Relaxed structures: Na2ZnSiSe4

Films of Na2ZnSiSe4 with (100) faces were cut to different thicknesses. Each has the bulk's composition, and bare surfaces. The in-plane lattice was held at the bulk's, and all atoms relaxed.

Na2ZnSiSe4 (I-4), relaxed in PBEsol:
{"group": "I-4", "cell": {"a": 6.652, "c": 9.089}, "sites": [["Na", "2a", 0, 0, 0], ["Na", "2d", 0, 0.5, 0.75], ["Se", "8g", 0.1832, 0.2693, 0.3785], ["Si", "2c", 0, 0.5, 0.25], ["Zn", "2b", 0, 0, 0.5]]}

The (100) surface of Na2ZnSiSe4 (I-4), 6.7 Å film, relaxed in PBEsol:
16
Lattice="6.6517 0 0 0 9.089 0 0 0 19.3954" pbc="T T F"
Se 4.844 1.723 6.82
Se 0.898 4.039 7.076
Na 3.641 4.153 8.074
Zn 3.569 0.353 8.225
Si 6.585 2.376 8.157
Na 0.674 6.652 8.355
Se 1.26 0.562 8.81
Se 4.429 7.408 9.177
Se 5.549 2.863 10.219
Se 2.065 5.107 10.586
Na 2.652 2.108 11.041
Zn 6.408 4.898 11.17
Si 3.392 6.92 11.238
Na 6.337 8.698 11.321
Se 2.428 8.584 12.319
Se 5.133 6.267 12.575

The (100) surface of Na2ZnSiSe4 (I-4), 10.0 Å film, relaxed in PBEsol:
24
Lattice="6.6517 0 0 0 9.089 0 0 0 22.7213" pbc="T T F"
Se 0.754 4.095 6.625
Se 5.105 1.28 6.692
Na 3.288 3.574 7.686
Si 6.647 2.468 7.914
Na 6.552 6.352 8.286
Zn 3.761 0.448 8.428
Se 1.521 1.026 8.983
Se 5.421 3.271 9.703
Se 4.719 8.003 9.995
Se 1.939 5.478 10.088
Na 0 0.744 11.361
Na 3.326 2.232 11.361
Zn 0 4.614 11.361
Si 3.326 6.767 11.361
Se 4.713 5.478 12.633
Se 1.932 8.003 12.726
Se 1.231 3.271 13.018
Se 5.13 1.026 13.739
Zn 2.891 0.448 14.293
Na 0.099 6.352 14.435
Si 0.005 2.468 14.807
Na 3.363 3.574 15.035
Se 1.547 1.28 16.029
Se 5.898 4.095 16.096

The (100) surface of Na2ZnSiSe4 (I-4), 13.3 Å film, relaxed in PBEsol:
32
Lattice="6.6517 0 0 0 9.089 0 0 0 26.0471" pbc="T T F"
Se 5.112 1.432 6.742
Se 0.875 4.053 6.725
Na 3.456 3.734 7.782
Si 0.044 2.477 8.036
Zn 3.717 0.491 8.37
Na 0.188 6.243 8.394
Se 1.518 0.987 9.084
Se 4.645 7.742 9.575
Se 5.479 3.168 9.887
Se 2.099 5.213 10.283
Na 6.396 0.226 11.252
Si 3.437 6.777 11.286
Na 2.93 2.444 11.414
Zn 0.048 4.53 11.5
Se 2.152 8.179 12.534
Se 5.064 5.93 12.636
Se 4.913 1.385 13.411
Se 1.173 3.635 13.513
Zn 3.278 9.074 14.547
Na 0.395 6.989 14.633
Si 6.541 2.232 14.761
Na 3.582 4.771 14.795
Se 1.227 0.669 15.764
Se 4.498 7.712 16.161
Se 5.332 3.198 16.472
Se 1.808 5.531 16.964
Na 3.138 1.698 17.653
Zn 6.261 5.035 17.677
Si 3.282 7.021 18.012
Na 6.522 8.278 18.265
Se 4.866 5.976 19.305
Se 2.451 8.597 19.322

The (100) surface of Na2ZnSiSe4 (I-4), 16.6 Å film, relaxed in PBEsol:
40
Lattice="6.6517 0 0 0 9.089 0 0 0 29.3729" pbc="T T F"
Se 5.22 1.401 6.705
Se 0.931 4.103 6.715
Na 3.492 3.68 7.775
Si 0.125 2.49 7.992
Zn 3.865 0.464 8.365
Na 0.224 6.309 8.398
Se 1.634 0.977 8.979
Se 5.558 3.2 9.831
Se 4.794 7.864 9.772
Se 2.196 5.296 10.242
Na 0.057 0.396 11.226
Na 3.248 2.104 11.418
Zn 0.157 4.552 11.446
Si 3.533 6.763 11.371
Se 5.127 5.813 12.694
Se 2.217 8.072 12.704
Se 1.306 3.339 13.215
Se 5.166 0.962 13.481
Si 0 2.205 14.686
Na 3.326 4.775 14.686
Na 0 7.5 14.686
Zn 3.326 9.011 14.686
Se 1.486 0.962 15.892
Se 5.346 3.339 16.158
Se 1.524 5.813 16.679
Se 4.435 8.072 16.669
Zn 6.494 4.552 17.927
Na 3.404 2.104 17.955
Si 3.119 6.763 18.001
Na 6.594 0.396 18.147
Se 4.456 5.296 19.131
Se 1.094 3.2 19.542
Se 1.858 7.864 19.601
Se 5.017 0.977 20.394
Zn 2.787 0.464 21.008
Na 6.427 6.309 20.975
Si 6.526 2.49 21.38
Na 3.16 3.68 21.598
Se 1.432 1.401 22.668
Se 5.72 4.103 22.658
